Relaxed crystal structures

CoRuB2 (Pmn21), relaxed in r2SCAN:
{"group": "Pmn2_1", "cell": {"a": 3.014, "b": 5.512, "c": 4.175}, "sites": [["Co", "2a", 0, 0.9427, 0.125], ["Ru", "2a", 0, 0.4142, 0.375], ["B", "2a", 0, 0.7984, 0.5989], ["B", "2a", 0, 0.2664, 0.8681]]}

CoRuB2 (Cmcm), relaxed in r2SCAN:
{"group": "Cmcm", "cell": {"a": 2.881, "b": 9.847, "c": 4.87}, "sites": [["Co", "4c", 0, 0.0186, 0.25], ["Ru", "4c", 0, 0.7537, 0.25], ["B", "8f", 0, 0.4037, 0.0573]]}

CoRuPS (Pmn21), relaxed in r2SCAN:
{"group": "Pmn2_1", "cell": {"a": 3.41, "b": 5.405, "c": 5.913}, "sites": [["Co", "2a", 0, 0.7182, 0.2], ["Ru", "2a", 0, 0.2126, 0.3062], ["P", "2a", 0, 0.9947, 0.6372], ["S", "2a", 0, 0.435, 0.9339]]}

CoRuPS (Pmn21), no spin, relaxed in r2SCAN:
{"group": "Pmn2_1", "cell": {"a": 3.38, "b": 5.322, "c": 5.888}, "sites": [["Co", "2a", 0, 0.7143, 0.2], ["Ru", "2a", 0, 0.2139, 0.3096], ["P", "2a", 0, 1.0029, 0.6418], ["S", "2a", 0, 0.4336, 0.9321]]}

CoRuP (P4/nmm), relaxed in r2SCAN:
{"group": "P4/nmm", "origin": 1, "cell": {"a": 3.772, "c": 5.32}, "sites": [["Co", "2a", 0, 0, 0], ["Ru", "2b", 0, 0, 0.5], ["P", "2c", 0, 0.5, 0.2306]]}

CoRuN2 (I-42d), relaxed in r2SCAN:
{"group": "I-42d", "cell": {"a": 4.388, "c": 8.777}, "sites": [["Co", "4a", 0, 0, 0], ["Ru", "4b", 0, 0, 0.5], ["N", "8d", 0.2353, 0.25, 0.125]]}

CoRuSiP (Pmn21), relaxed in r2SCAN:
{"group": "Pmn2_1", "cell": {"a": 3.044, "b": 5.377, "c": 6.06}, "sites": [["Co", "2a", 0, 0.7441, 0.2], ["Ru", "2a", 0, 0.2607, 0.293], ["Si", "2a", 0, 0.9442, 0.5522], ["P", "2a", 0, 0.4202, 0.923]]}

CoRuSi2 (R3), relaxed in r2SCAN:
{"group": "R3", "cell": {"a": 6.465, "c": 15.93}, "sites": [["Co", "3a", 0, 0, 0], ["Co", "9b", 0.0089, 0.7616, 0.2656], ["Ru", "3a", 0, 0, 0.5136], ["Ru", "9b", 0.0211, 0.7555, 0.7639], ["Si", "3a", 0, 0, 0.154], ["Si", "3a", 0, 0, 0.6562], ["Si", "9b", 0.1018, 0.3887, 0.0454], ["Si", "9b", 0.1115, 0.4, 0.5512]]}

CoRuSi2 (P4/mmm), relaxed in r2SCAN:
{"group": "P4/mmm", "cell": {"a": 2.865, "c": 5.622}, "sites": [["Co", "1a", 0, 0, 0], ["Ru", "1b", 0, 0, 0.5], ["Si", "2h", 0.5, 0.5, 0.237]]}
